Relaxed point defects in MgSbK (P4/nmm)

Each is one defect in a periodic cell, named by the atoms that it adds and removes. Nearby atoms may have rearranged, and its site needn't be the most stable one. Unless it was free, the lattice is the bulk crystal's, which may come from another functional.

K in place of one Sb atom (K17Mg16Sb15, charge +1, atomic moments summing to 0.3 μB), relaxed in r2SCAN:
48
Lattice="0 9.6411 -8.2456 9.6411 0 -8.2456 -9.6411 0 -8.2456" pbc="T T T"
K -1.396 8.238 -21.814
K 1.207 6.038 -19.445
Sb -1.268 3.675 -18.323
Sb -5.966 8.373 -18.319
Sb -1.19 8.448 -18.15
Sb 3.619 8.43 -18.128
Mg -1.166 1.323 -16.616
Mg 1.085 3.572 -16.623
Mg -1.211 6.003 -16.571
Mg -3.634 8.43 -16.568
Mg -8.317 8.476 -16.609
Mg 3.585 5.986 -16.532
Mg 6.063 8.468 -16.532
Mg 1.201 8.37 -16.448
Sb 6.03 6.025 -14.95
Sb 1.183 5.918 -14.865
Sb -3.617 6.023 -14.928
K 1.215 1.248 -13.825
K 3.627 8.423 -13.657
K -6.013 3.626 -13.597
K 3.831 3.821 -13.555
K -1.218 8.419 -13.596
K -1.417 3.82 -13.541
K -5.824 8.229 -13.544
K -3.6 1.199 -11.197
K 6.013 1.199 -11.197
K 1.206 6.01 -11.194
K 6.026 6.028 -11.211
K -3.614 6.023 -11.087
K 1.206 1.197 -10.582
Sb -6.065 3.57 -9.913
Sb -1.205 3.614 -9.886
Sb 3.601 3.596 -9.908
Sb -1.161 8.476 -9.912
Mg -6.058 1.084 -8.372
Mg -3.647 3.58 -8.286
Mg 6.043 3.617 -8.325
Mg 3.618 6.04 -8.325
Mg -1.169 6.058 -8.288
Mg -1.264 1.196 -8.202
Mg 3.676 1.207 -8.204
Mg 1.212 3.67 -8.206
Sb -3.709 1.183 -6.616
Sb 1.206 1.201 -6.638
Sb 6.121 1.225 -6.618
Sb 1.227 6.115 -6.619
K -1.213 3.624 -5.414
K 1.206 1.2 -2.99

K in place of one Sb atom (K17Mg16Sb15, charge -1, atomic moments summing to 1.1 μB), relaxed in r2SCAN:
48
Lattice="0 9.6411 -8.2456 9.6411 0 -8.2456 -9.6411 0 -8.2456" pbc="T T T"
K -1.439 8.202 -21.776
K 1.22 6.039 -19.428
Sb -1.225 3.646 -18.285
Sb -5.99 8.411 -18.285
Sb -1.186 8.451 -18.151
Sb 3.628 8.441 -18.11
Mg -1.057 1.191 -16.597
Mg -1.17 5.997 -16.578
Mg 3.592 5.979 -16.559
Mg 6.073 8.446 -16.56
Mg -3.641 8.468 -16.578
Mg -8.446 8.582 -16.596
Mg 1.205 3.436 -16.53
Mg 1.215 8.389 -16.449
Sb -3.591 6.048 -14.928
Sb 1.206 5.968 -14.891
Sb 6.011 6.008 -14.924
K 1.009 1.005 -13.788
K -5.994 3.646 -13.664
K -1.206 8.432 -13.661
K 3.626 8.42 -13.653
K 3.712 3.712 -13.564
K -1.318 3.803 -13.561
K -5.835 8.32 -13.559
K -3.598 1.216 -11.182
K 5.982 1.226 -11.206
K -3.62 6.017 -11.166
K 1.229 5.977 -11.207
K 6.007 6.002 -11.168
K 1.257 1.253 -10.575
Sb -1.235 8.401 -10.064
Sb -5.999 3.639 -10.038
Sb -1.195 3.624 -9.865
Sb 3.638 3.634 -9.826
Mg -6.202 1.201 -8.285
Mg -3.659 3.589 -8.314
Mg 6.093 3.605 -8.298
Mg -1.192 6.07 -8.314
Mg 3.607 6.089 -8.297
Mg -1.25 1.212 -8.203
Mg 3.7 1.212 -8.174
Mg 1.216 3.697 -8.174
Sb -3.671 1.203 -6.645
Sb 1.217 1.213 -6.625
Sb 6.139 1.196 -6.623
Sb 1.197 6.138 -6.623
K -1.219 3.626 -5.408
K 1.221 1.217 -2.97

K in place of one Sb atom (K17Mg16Sb15, charge -3, atomic moments summing to 0.4 μB), relaxed in r2SCAN:
48
Lattice="0 9.6411 -8.2456 9.6411 0 -8.2456 -9.6411 0 -8.2456" pbc="T T T"
K -1.366 8.269 -21.834
K 1.195 6.029 -19.446
Sb -1.241 3.649 -18.306
Sb -5.987 8.396 -18.31
Sb -1.201 8.438 -18.128
Sb 3.609 8.443 -18.139
Mg -1.168 5.97 -16.595
Mg 3.58 5.965 -16.607
Mg -3.67 8.473 -16.594
Mg 6.085 8.471 -16.605
Mg -0.959 1.196 -16.378
Mg 1.21 3.366 -16.379
Mg 1.203 8.391 -16.422
Mg -8.437 8.684 -16.37
Sb -3.616 6.025 -14.971
Sb 6.028 6.023 -14.981
Sb 1.212 6.003 -14.885
K 1.206 1.218 -13.668
K -6.009 3.633 -13.694
K -1.223 8.417 -13.693
K 3.631 8.418 -13.674
K -1.358 3.766 -13.602
K 3.781 3.781 -13.588
K -5.877 8.282 -13.598
K -3.609 1.19 -11.198
K 6.023 1.213 -11.199
K -3.613 6.024 -11.187
K 1.217 6.02 -11.198
K 6.028 6.025 -11.215
K 1.208 1.199 -10.544
Sb -5.984 3.651 -10.1
Sb -1.241 8.395 -10.098
Sb -1.192 3.603 -9.902
Sb 3.612 3.608 -9.884
Mg -3.669 3.575 -8.362
Mg -1.165 6.079 -8.361
Mg 6.08 3.577 -8.349
Mg 3.579 6.078 -8.35
Mg -1.247 1.2 -8.176
Mg 3.659 1.206 -8.176
Mg 1.209 3.655 -8.178
Mg -6.269 1.21 -8.131
Sb -3.634 1.21 -6.635
Sb 1.206 1.203 -6.61
Sb 6.046 1.198 -6.639
Sb 1.2 6.041 -6.638
K -1.219 3.63 -5.427
K 1.207 1.202 -2.902

One Sb vacancy (K36Mg36Sb35, charge +3), relaxed in r2SCAN:
107
Lattice="0 0 -16.4912 0 14.4617 -8.2456 14.4617 0 -8.2456" pbc="T T T"
K 13.125 13.125 -30.021
K 10.83 10.83 -27.624
Sb 13.253 8.417 -26.374
Sb 8.417 13.252 -26.374
Sb 13.253 13.253 -26.381
Mg 10.794 3.666 -24.701
Mg 8.425 6.041 -24.734
Mg 13.206 6.077 -24.701
Mg 6.042 8.424 -24.734
Mg 10.832 8.448 -24.734
Mg 3.666 10.793 -24.7
Mg 8.449 10.832 -24.735
Mg 13.251 10.84 -24.732
Mg 6.078 13.206 -24.701
Mg 10.84 13.251 -24.731
Sb 10.903 1.206 -23.059
Sb 6.028 6.028 -23.096
Sb 10.829 6.044 -23.075
Sb 6.044 10.829 -23.075
Sb 10.847 10.847 -23.099
Sb 1.206 10.903 -23.058
K 8.427 3.649 -21.819
K 13.123 3.748 -21.774
K 3.65 8.427 -21.819
K 8.437 8.437 -21.821
K 13.223 8.446 -21.819
K 3.749 13.123 -21.774
K 8.446 13.223 -21.819
K 13.255 13.256 -21.848
K 6.153 1.204 -19.513
K 1.205 6.153 -19.513
K 10.845 1.205 -19.367
K 10.83 6.043 -19.378
K 6.06 6.06 -19.41
K 1.205 10.845 -19.367
K 6.043 10.829 -19.378
K 10.812 10.811 -19.412
Sb 3.608 3.608 -18.118
Sb 8.419 3.619 -18.128
Sb 13.253 3.618 -18.134
Sb 3.62 8.418 -18.128
Sb 8.437 8.436 -18.13
Sb 13.254 8.454 -18.127
Sb 3.618 13.253 -18.134
Sb 8.454 13.253 -18.127
Sb 13.265 13.264 -18.122
Mg 3.952 1.203 -16.736
Mg 1.204 3.952 -16.735
Mg 8.441 1.205 -16.515
Mg 13.239 1.204 -16.485
Mg 10.84 3.622 -16.485
Mg 6.078 3.665 -16.454
Mg 8.448 6.041 -16.489
Mg 13.25 6.032 -16.485
Mg 3.665 6.078 -16.453
Mg 1.205 8.441 -16.515
Mg 6.041 8.448 -16.489
Mg 10.832 8.425 -16.488
Mg 3.622 10.84 -16.485
Mg 8.425 10.831 -16.488
Mg 13.207 10.795 -16.454
Mg 1.205 13.239 -16.485
Mg 10.795 13.207 -16.455
Mg 6.032 13.251 -16.485
Sb 10.816 1.206 -14.858
Sb 10.846 6.028 -14.851
Sb 1.206 10.817 -14.857
Sb 6.027 10.846 -14.852
Sb 5.968 1.203 -14.812
Sb 1.203 5.968 -14.811
Sb 6.046 6.046 -14.828
Sb 10.828 10.828 -14.826
K 8.445 3.649 -13.575
K 13.254 3.618 -13.603
K 3.649 8.445 -13.575
K 8.436 8.436 -13.577
K 13.224 8.426 -13.574
K 8.427 13.224 -13.574
K 3.618 13.255 -13.603
K 3.746 3.746 -13.53
K 10.719 1.205 -11.268
K 1.205 10.719 -11.267
K 10.812 6.06 -11.166
K 6.06 10.811 -11.166
K 6.028 1.205 -11.122
K 1.205 6.027 -11.122
K 6.043 6.042 -11.132
K 1.205 1.205 -10.951
Sb 3.618 3.617 -9.888
Sb 8.453 3.62 -9.882
Sb 13.262 3.609 -9.876
Sb 8.437 8.436 -9.885
Sb 3.621 8.452 -9.882
Sb 3.609 13.261 -9.875
Mg 12.92 1.206 -8.49
Mg 1.206 12.92 -8.489
Mg 8.431 1.206 -8.269
Mg 1.206 8.431 -8.27
Mg 3.634 1.205 -8.239
Mg 1.205 3.634 -8.24
Mg 6.031 3.622 -8.239
Mg 3.623 6.031 -8.239
Sb 1.206 1.206 -6.623
Sb 6.056 1.206 -6.611
Sb 1.206 6.057 -6.611
K 3.618 3.618 -5.357
K 1.205 1.204 -2.997

Sb in place of one Mg atom (K36Mg35Sb37, charge +3), relaxed in r2SCAN:
108
Lattice="0 0 -16.4912 0 14.4617 -8.2456 14.4617 0 -8.2456" pbc="T T T"
K 13.208 13.181 -30.028
K 10.856 10.821 -27.653
Sb 13.254 8.437 -26.381
Sb 8.435 13.234 -26.422
Sb 13.244 13.257 -26.374
Mg 10.849 3.635 -24.74
Mg 8.441 6.029 -24.737
Mg 13.222 6.061 -24.737
Mg 6.045 8.44 -24.733
Mg 10.847 8.436 -24.737
Mg 8.471 10.811 -24.736
Mg 13.252 10.841 -24.737
Mg 6.149 13.133 -24.738
Mg 10.843 13.237 -24.74
Mg 3.615 10.791 -24.593
Sb 10.944 1.206 -23.104
Sb 6.025 6.039 -23.1
Sb 10.845 6.03 -23.094
Sb 1.185 10.848 -23.052
Sb 6.046 10.848 -23.052
Sb 10.849 10.843 -23.092
K 8.457 3.623 -21.859
K 13.237 13.249 -21.859
K 13.209 3.692 -21.783
K 3.616 8.403 -21.794
K 8.46 8.426 -21.822
K 13.233 8.444 -21.821
K 8.484 13.18 -21.782
K 3.616 13.184 -21.741
K 6.099 1.204 -19.487
K 10.88 1.203 -19.434
K 10.856 6.049 -19.406
K 1.129 6.073 -19.445
K 6.102 6.073 -19.445
K 1.197 10.824 -19.37
K 6.034 10.825 -19.369
K 10.836 10.821 -19.407
Sb 8.435 3.636 -18.175
Sb 13.257 13.234 -18.176
Sb 3.615 3.579 -18.09
Sb 13.243 3.614 -18.129
Sb 3.615 8.337 -18.124
Sb 8.439 8.437 -18.136
Sb 13.253 8.434 -18.135
Sb 3.615 13.237 -18.122
Sb 8.448 13.256 -18.128
Mg 8.492 1.204 -16.635
Sb 3.616 1.204 -16.492
Mg 13.238 1.204 -16.508
Mg 10.843 3.634 -16.494
Mg 1.082 3.739 -16.491
Mg 6.148 3.739 -16.491
Mg 13.252 6.029 -16.491
Mg 8.471 6.061 -16.491
Mg 1.186 8.433 -16.488
Mg 6.044 8.433 -16.488
Mg 10.845 8.437 -16.491
Mg 3.616 10.828 -16.475
Mg 8.44 10.841 -16.491
Mg 13.221 10.811 -16.491
Mg 1.195 13.247 -16.491
Mg 6.035 13.246 -16.491
Mg 10.849 13.237 -16.494
Mg 3.616 6.081 -16.347
Sb 1.242 1.205 -14.894
Sb 5.99 1.205 -14.894
Sb 10.748 1.205 -14.859
Sb 1.206 10.833 -14.855
Sb 6.025 10.833 -14.854
Sb 1.184 6.025 -14.806
Sb 6.047 6.025 -14.806
Sb 10.848 6.03 -14.849
Sb 10.844 10.843 -14.847
K 13.236 3.624 -13.613
K 8.46 8.444 -13.575
K 13.233 8.426 -13.576
K 8.455 13.249 -13.614
K 3.615 13.264 -13.645
K 3.616 3.69 -13.497
K 8.484 3.691 -13.537
K 3.615 8.47 -13.55
K 10.813 1.204 -11.188
K 10.837 6.049 -11.161
K 1.129 10.797 -11.2
K 6.102 10.797 -11.201
K 1.212 1.204 -11.092
K 6.018 1.204 -11.092
K 1.197 6.047 -11.123
K 6.033 6.046 -11.123
Sb 3.615 3.634 -9.877
Sb 8.449 3.614 -9.883
Sb 13.257 3.636 -9.929
Sb 8.439 8.433 -9.889
Sb 3.615 8.535 -9.878
Sb 3.615 13.291 -9.845
Mg 13.2 1.204 -8.389
Mg 8.454 1.204 -8.262
Mg 3.615 1.207 -8.245
Mg 1.195 3.625 -8.246
Mg 6.035 3.625 -8.246
Mg 3.615 6.044 -8.229
Mg 1.186 8.441 -8.242
Mg 1.082 13.133 -8.246
Sb 1.185 1.206 -6.615
Sb 6.045 1.206 -6.615
Sb 1.206 6.04 -6.609
K 3.615 3.609 -5.4
K 1.131 1.205 -2.995

Mg in place of one K atom (K35Mg37Sb36, charge +1), relaxed in r2SCAN:
108
Lattice="0 0 -16.4912 0 14.4617 -8.2456 14.4617 0 -8.2456" pbc="T T T"
K 13.328 13.33 -30.067
K 10.858 10.861 -27.668
Sb 13.262 8.46 -26.405
Sb 8.458 13.263 -26.404
Sb 13.371 13.376 -26.397
Mg 13.253 6.026 -24.751
Mg 10.848 8.437 -24.771
Mg 8.435 10.849 -24.771
Mg 13.287 10.848 -24.751
Mg 6.023 13.255 -24.752
Mg 10.844 13.289 -24.751
Sb 6.002 6.004 -23.15
Sb 10.868 10.871 -23.151
Sb 10.849 1.205 -23.123
Sb 10.843 6.03 -23.116
Sb 6.027 10.845 -23.117
Sb 1.204 10.851 -23.123
K 8.434 8.436 -21.865
K 13.329 3.543 -21.821
K 8.45 3.624 -21.849
K 13.246 8.418 -21.849
K 3.623 8.453 -21.848
K 8.415 13.246 -21.847
K 13.223 13.223 -21.791
K 3.539 13.333 -21.818
K 6.037 1.204 -19.408
K 10.857 1.205 -19.443
K 1.203 6.04 -19.405
K 6.032 6.033 -19.427
K 10.858 6.012 -19.419
K 10.837 10.838 -19.427
K 1.204 10.861 -19.442
K 6.011 10.859 -19.419
Sb 3.628 3.629 -18.165
Sb 8.457 3.609 -18.157
Sb 8.435 8.436 -18.164
Sb 13.261 8.41 -18.157
Sb 3.608 8.457 -18.157
Sb 13.242 13.242 -18.162
Sb 8.41 13.261 -18.157
Sb 3.499 13.368 -18.15
Sb 13.372 3.497 -18.148
Mg 3.613 1.205 -16.53
Mg 8.421 1.205 -16.514
Mg 1.204 3.615 -16.53
Mg 6.023 3.617 -16.506
Mg 10.844 3.585 -16.504
Mg 3.616 6.024 -16.506
Mg 8.435 6.024 -16.524
Mg 13.287 6.024 -16.503
Mg 1.204 8.424 -16.514
Mg 6.022 8.436 -16.523
Mg 10.847 8.436 -16.524
Mg 3.585 10.847 -16.506
Mg 8.435 10.848 -16.523
Mg 13.253 10.846 -16.506
Mg 6.021 13.286 -16.505
Mg 10.844 13.254 -16.507
Mg 13.169 1.205 -16.374
Mg 1.207 13.175 -16.382
Sb 1.204 1.207 -14.913
Sb 6.02 1.205 -14.877
Sb 1.204 6.022 -14.877
Sb 6.027 6.028 -14.871
Sb 10.868 6.004 -14.903
Sb 10.844 10.845 -14.869
Sb 6.003 10.869 -14.901
Sb 10.809 1.206 -14.812
Sb 1.204 10.815 -14.816
K 3.538 3.539 -13.572
K 8.415 3.625 -13.6
K 3.621 8.417 -13.602
K 8.435 8.436 -13.618
K 13.247 8.454 -13.603
K 8.451 13.249 -13.604
K 13.222 3.65 -13.544
K 3.646 13.225 -13.547
K 6.008 1.204 -11.196
K 10.83 1.204 -11.158
K 1.203 6.01 -11.197
K 6.009 6.011 -11.174
K 10.837 6.034 -11.18
K 1.203 10.832 -11.16
K 6.032 10.839 -11.18
Mg 1.175 1.207 -10.018
Sb 3.496 3.5 -9.905
Sb 8.41 3.61 -9.91
Sb 13.242 3.63 -9.916
Sb 3.608 8.412 -9.911
Sb 8.435 8.436 -9.918
Sb 3.628 13.243 -9.917
Mg 8.445 1.205 -8.267
Mg 13.256 1.205 -8.284
Mg 6.02 3.584 -8.261
Mg 10.845 3.618 -8.26
Mg 3.583 6.023 -8.26
Mg 8.434 6.024 -8.278
Mg 1.204 8.448 -8.268
Mg 6.022 8.436 -8.278
Mg 3.616 10.847 -8.26
Mg 1.204 13.258 -8.283
Mg 3.691 1.204 -8.142
Mg 1.207 3.697 -8.134
Sb 1.202 1.205 -6.619
Sb 6.053 1.206 -6.571
Sb 1.205 6.058 -6.568
K 3.647 3.647 -5.301
K 1.203 1.204 -2.91

Sb in place of one Mg atom (K36Mg35Sb37, charge +2, atomic moments summing to 0.5 μB), relaxed in r2SCAN:
108
Lattice="0 0 -16.4912 0 14.4617 -8.2456 14.4617 0 -8.2456" pbc="T T T"
K 13.208 13.201 -30.046
K 10.857 10.826 -27.652
Sb 13.25 8.441 -26.378
Sb 8.438 13.243 -26.409
Sb 13.249 13.257 -26.377
Mg 10.841 3.631 -24.738
Mg 13.231 6.052 -24.737
Mg 6.041 8.431 -24.736
Mg 10.846 8.436 -24.737
Mg 8.462 10.82 -24.738
Mg 13.255 10.846 -24.737
Mg 6.118 13.165 -24.737
Mg 10.851 13.242 -24.738
Mg 3.615 10.787 -24.638
Sb 10.895 1.207 -23.101
Sb 6.027 6.033 -23.097
Sb 10.842 6.032 -23.096
Sb 1.191 10.845 -23.066
Sb 6.04 10.845 -23.066
Sb 10.85 10.842 -23.096
K 8.444 3.624 -21.847
K 13.208 3.673 -21.802
K 3.615 8.404 -21.801
K 8.455 8.424 -21.824
K 13.236 8.448 -21.823
K 3.616 13.2 -21.776
K 8.484 13.2 -21.8
K 13.249 13.25 -21.847
K 6.081 1.204 -19.452
K 10.878 1.205 -19.427
K 10.857 6.045 -19.404
K 1.149 6.074 -19.428
K 6.081 6.074 -19.428
K 1.196 10.838 -19.381
K 6.034 10.838 -19.381
K 10.835 10.826 -19.406
Sb 8.437 3.628 -18.163
Sb 13.254 13.243 -18.163
Sb 13.25 3.615 -18.131
Sb 3.615 3.653 -18.128
Sb 3.615 8.388 -18.127
Sb 8.441 8.44 -18.133
Sb 13.25 8.431 -18.133
Sb 3.615 13.243 -18.125
Sb 8.443 13.256 -18.131
Mg 8.495 1.205 -16.591
Sb 3.616 1.205 -16.49
Mg 13.247 1.205 -16.501
Mg 10.851 3.63 -16.493
Mg 1.113 3.708 -16.491
Mg 6.117 3.708 -16.49
Mg 13.255 6.026 -16.491
Mg 8.461 6.052 -16.491
Mg 1.19 8.443 -16.49
Mg 6.04 8.442 -16.49
Mg 10.846 8.436 -16.491
Mg 3.615 10.838 -16.481
Mg 8.437 10.845 -16.491
Mg 13.231 10.821 -16.492
Mg 10.841 13.242 -16.492
Mg 1.199 13.252 -16.492
Mg 6.031 13.252 -16.491
Mg 3.615 6.086 -16.392
Sb 1.168 1.206 -14.853
Sb 6.064 1.206 -14.852
Sb 10.798 1.206 -14.856
Sb 10.85 6.031 -14.85
Sb 1.206 10.841 -14.851
Sb 6.025 10.841 -14.852
Sb 10.843 10.842 -14.85
Sb 1.192 6.029 -14.82
Sb 6.039 6.029 -14.819
K 13.248 3.624 -13.601
K 8.484 3.673 -13.556
K 8.455 8.448 -13.578
K 13.237 8.425 -13.579
K 3.615 8.469 -13.557
K 3.615 13.267 -13.625
K 8.443 13.25 -13.602
K 3.615 3.671 -13.53
K 10.814 1.205 -11.181
K 10.835 6.045 -11.159
K 1.148 10.797 -11.182
K 6.082 10.797 -11.183
K 1.214 1.204 -11.112
K 6.016 1.204 -11.111
K 1.197 6.033 -11.136
K 6.033 6.032 -11.135
Sb 3.615 3.629 -9.88
Sb 8.442 3.615 -9.885
Sb 13.255 3.629 -9.917
Sb 8.442 8.431 -9.887
Sb 3.615 8.483 -9.878
Sb 3.615 13.22 -9.883
Mg 8.445 1.205 -8.256
Mg 13.197 1.206 -8.345
Mg 3.615 1.206 -8.246
Mg 1.2 3.621 -8.246
Mg 6.03 3.621 -8.246
Mg 3.615 6.034 -8.234
Mg 8.437 6.027 -8.246
Mg 1.189 8.431 -8.244
Mg 1.113 13.165 -8.246
Sb 1.192 1.206 -6.612
Sb 6.038 1.206 -6.612
Sb 1.204 6.033 -6.606
K 3.615 3.607 -5.379
K 1.15 1.205 -2.961

One interstitial Mg atom (K36Mg37Sb36, charge +2), relaxed in r2SCAN:
109
Lattice="0 0 -16.4912 0 14.4617 -8.2456 14.4617 0 -8.2456" pbc="T T T"
K 13.295 13.257 -30.076
K 10.852 10.836 -27.634
Sb 13.274 8.404 -26.351
Sb 13.248 13.247 -26.389
Sb 8.414 13.253 -26.352
Mg 5.988 13.175 -24.8
Mg 10.851 3.595 -24.707
Mg 8.491 6.012 -24.672
Mg 13.235 5.994 -24.75
Mg 10.873 8.429 -24.693
Mg 8.448 10.838 -24.704
Mg 13.249 10.843 -24.734
Mg 10.843 13.243 -24.72
Sb 10.888 1.189 -23.08
Sb 6.042 6.02 -23.085
Sb 10.895 6.002 -23.053
Sb 1.23 10.83 -23.112
Sb 5.996 10.831 -23.111
Sb 10.851 10.843 -23.064
K 8.458 3.59 -21.831
K 13.284 3.57 -21.794
K 3.614 8.415 -21.824
K 8.45 8.434 -21.812
K 13.268 8.429 -21.823
K 3.611 13.245 -21.807
K 13.243 13.233 -21.821
K 8.394 13.259 -21.829
K 6.073 1.152 -19.475
K 10.861 1.176 -19.406
K 1.184 6.033 -19.448
K 6.045 6.032 -19.449
K 10.85 6.024 -19.395
K 1.194 10.841 -19.408
K 6.033 10.843 -19.409
K 10.838 10.836 -19.391
Sb 8.477 3.605 -18.192
Sb 3.614 8.414 -18.153
Sb 3.612 3.561 -18.093
Sb 13.227 3.589 -18.092
Sb 8.418 8.407 -18.108
Sb 13.208 8.437 -18.093
Sb 3.613 13.25 -18.142
Sb 8.44 13.249 -18.145
Sb 13.272 13.25 -18.109
Mg 3.613 0.932 -16.766
Mg 1.069 3.609 -16.628
Mg 6.152 3.615 -16.62
Mg 8.445 1.211 -16.524
Mg 13.239 1.172 -16.48
Mg 10.835 3.596 -16.462
Mg 8.454 5.999 -16.504
Mg 3.617 6.067 -16.53
Mg 1.217 8.432 -16.505
Mg 6.014 8.436 -16.506
Mg 8.441 10.845 -16.49
Mg 13.24 10.836 -16.461
Mg 3.614 10.857 -16.523
Mg 10.844 13.243 -16.476
Mg 1.189 13.25 -16.51
Mg 6.038 13.252 -16.51
Mg 13.198 6.013 -16.427
Mg 10.817 8.43 -16.449
Mg 3.601 3.2 -15.055
Sb 1.339 1.258 -14.921
Sb 5.881 1.263 -14.918
Sb 1.198 10.829 -14.867
Sb 6.03 10.833 -14.867
Sb 10.799 1.189 -14.835
Sb 1.26 5.911 -14.848
Sb 5.974 5.925 -14.848
Sb 10.795 6.003 -14.808
Sb 10.839 10.844 -14.82
K 13.23 3.59 -13.588
K 8.423 8.435 -13.577
K 13.239 8.434 -13.567
K 3.616 8.655 -13.646
K 3.614 13.223 -13.631
K 8.444 13.235 -13.573
K 8.405 3.574 -13.549
K 3.619 5.456 -12.455
K 10.824 1.176 -11.163
K 1.269 1.255 -11.177
K 5.956 1.256 -11.176
K 1.15 10.772 -11.183
K 6.077 10.773 -11.181
K 10.837 6.026 -11.15
K 0.893 6.036 -10.969
K 6.337 6.039 -10.968
Sb 3.614 8.331 -9.957
Sb 3.613 13.084 -10.038
Sb 13.207 3.603 -9.949
Sb 3.612 3.555 -9.766
Sb 8.46 3.59 -9.847
Sb 8.481 8.439 -9.845
Mg 13.239 1.207 -8.281
Mg 3.613 10.757 -8.283
Mg 1.236 13.173 -8.311
Mg 3.613 1.152 -8.192
Mg 8.449 1.173 -8.235
Mg 1.174 3.582 -8.193
Mg 6.052 3.582 -8.193
Mg 3.614 5.991 -8.225
Mg 1.189 8.41 -8.245
Mg 6.038 8.411 -8.244
Sb 1.181 1.168 -6.581
Sb 6.045 1.169 -6.58
Sb 1.186 6.019 -6.594
K 3.613 3.592 -5.365
K 1.151 1.148 -2.987

Sb in place of one K atom (K35Mg36Sb37, charge +2), relaxed in r2SCAN:
108
Lattice="0 0 -16.4912 0 14.4617 -8.2456 14.4617 0 -8.2456" pbc="T T T"
K 13.341 13.349 -30.068
K 10.829 10.841 -27.689
Sb 13.256 8.464 -26.41
Sb 8.451 13.262 -26.412
Sb 13.29 13.31 -26.398
Mg 13.254 6.023 -24.769
Mg 10.837 8.433 -24.78
Mg 8.422 10.844 -24.78
Mg 6.012 13.261 -24.767
Mg 13.259 10.805 -24.726
Mg 10.789 13.261 -24.729
Sb 10.858 1.209 -23.141
Sb 6.017 6.025 -23.144
Sb 10.846 6.028 -23.138
Sb 1.206 10.87 -23.137
Sb 6.02 10.856 -23.135
Sb 10.845 10.854 -23.137
K 8.471 3.638 -21.853
K 8.433 8.442 -21.876
K 13.237 8.407 -21.856
K 13.334 3.543 -21.836
K 3.642 8.49 -21.841
K 8.391 13.235 -21.847
K 13.201 13.197 -21.834
K 3.526 13.351 -21.816
K 10.803 1.204 -19.482
K 1.211 10.821 -19.475
K 6.033 1.207 -19.417
K 1.206 6.045 -19.408
K 6.033 6.039 -19.438
K 10.827 6.051 -19.446
K 6.041 10.837 -19.44
K 10.836 10.843 -19.438
Sb 3.626 3.631 -18.196
Sb 8.459 3.615 -18.165
Sb 8.436 8.439 -18.173
Sb 13.259 8.418 -18.167
Sb 3.618 8.457 -18.162
Sb 13.245 13.248 -18.197
Sb 3.583 13.297 -18.154
Sb 8.419 13.257 -18.163
Sb 13.312 3.569 -18.148
Mg 3.612 1.209 -16.556
Mg 1.203 3.621 -16.557
Mg 8.401 1.205 -16.527
Mg 13.026 1.191 -16.458
Mg 6.014 3.618 -16.519
Mg 10.788 3.606 -16.469
Mg 3.615 6.021 -16.521
Mg 8.425 6.036 -16.535
Mg 13.268 6.092 -16.471
Mg 1.206 8.417 -16.529
Mg 6.034 8.43 -16.53
Mg 10.84 8.453 -16.535
Mg 3.619 10.803 -16.485
Mg 8.448 10.842 -16.53
Mg 13.258 10.863 -16.518
Mg 1.213 13.057 -16.5
Mg 6.075 13.254 -16.486
Mg 10.856 13.259 -16.521
Sb 1.203 1.214 -14.948
Sb 6.009 1.208 -14.894
Sb 1.203 6.02 -14.896
Sb 6.023 6.024 -14.889
Sb 10.854 6.023 -14.897
Sb 6.028 10.848 -14.885
Sb 10.853 10.854 -14.887
Sb 10.784 1.206 -14.8
Sb 1.206 10.809 -14.818
K 3.531 3.539 -13.586
K 8.388 3.64 -13.598
K 13.193 3.679 -13.575
K 3.632 8.406 -13.608
K 8.436 8.441 -13.627
K 13.233 8.493 -13.595
K 3.674 13.198 -13.593
K 8.474 13.24 -13.605
K 6.06 1.195 -11.233
K 10.833 1.205 -11.164
K 6.036 6.047 -11.198
K 10.835 6.04 -11.191
K 1.202 6.077 -11.239
K 1.203 10.844 -11.173
K 6.032 10.844 -11.191
Sb 1.168 1.292 -9.967
Sb 13.242 3.632 -9.952
Sb 3.624 13.249 -9.952
Sb 3.554 3.577 -9.905
Sb 8.408 3.615 -9.919
Sb 3.611 8.423 -9.919
Sb 8.434 8.44 -9.929
Mg 8.463 1.204 -8.282
Mg 13.256 1.209 -8.311
Mg 10.852 3.619 -8.276
Mg 8.443 6.036 -8.292
Mg 1.205 8.48 -8.28
Mg 6.03 8.454 -8.29
Mg 3.614 10.864 -8.273
Mg 1.204 13.265 -8.309
Mg 3.829 1.188 -8.239
Mg 6.073 3.607 -8.231
Mg 1.211 3.861 -8.195
Mg 3.606 6.09 -8.233
Sb 1.2 1.222 -6.921
Sb 6.074 1.204 -6.567
Sb 1.206 6.101 -6.548
K 3.679 3.674 -5.337
K 1.203 1.211 -2.89
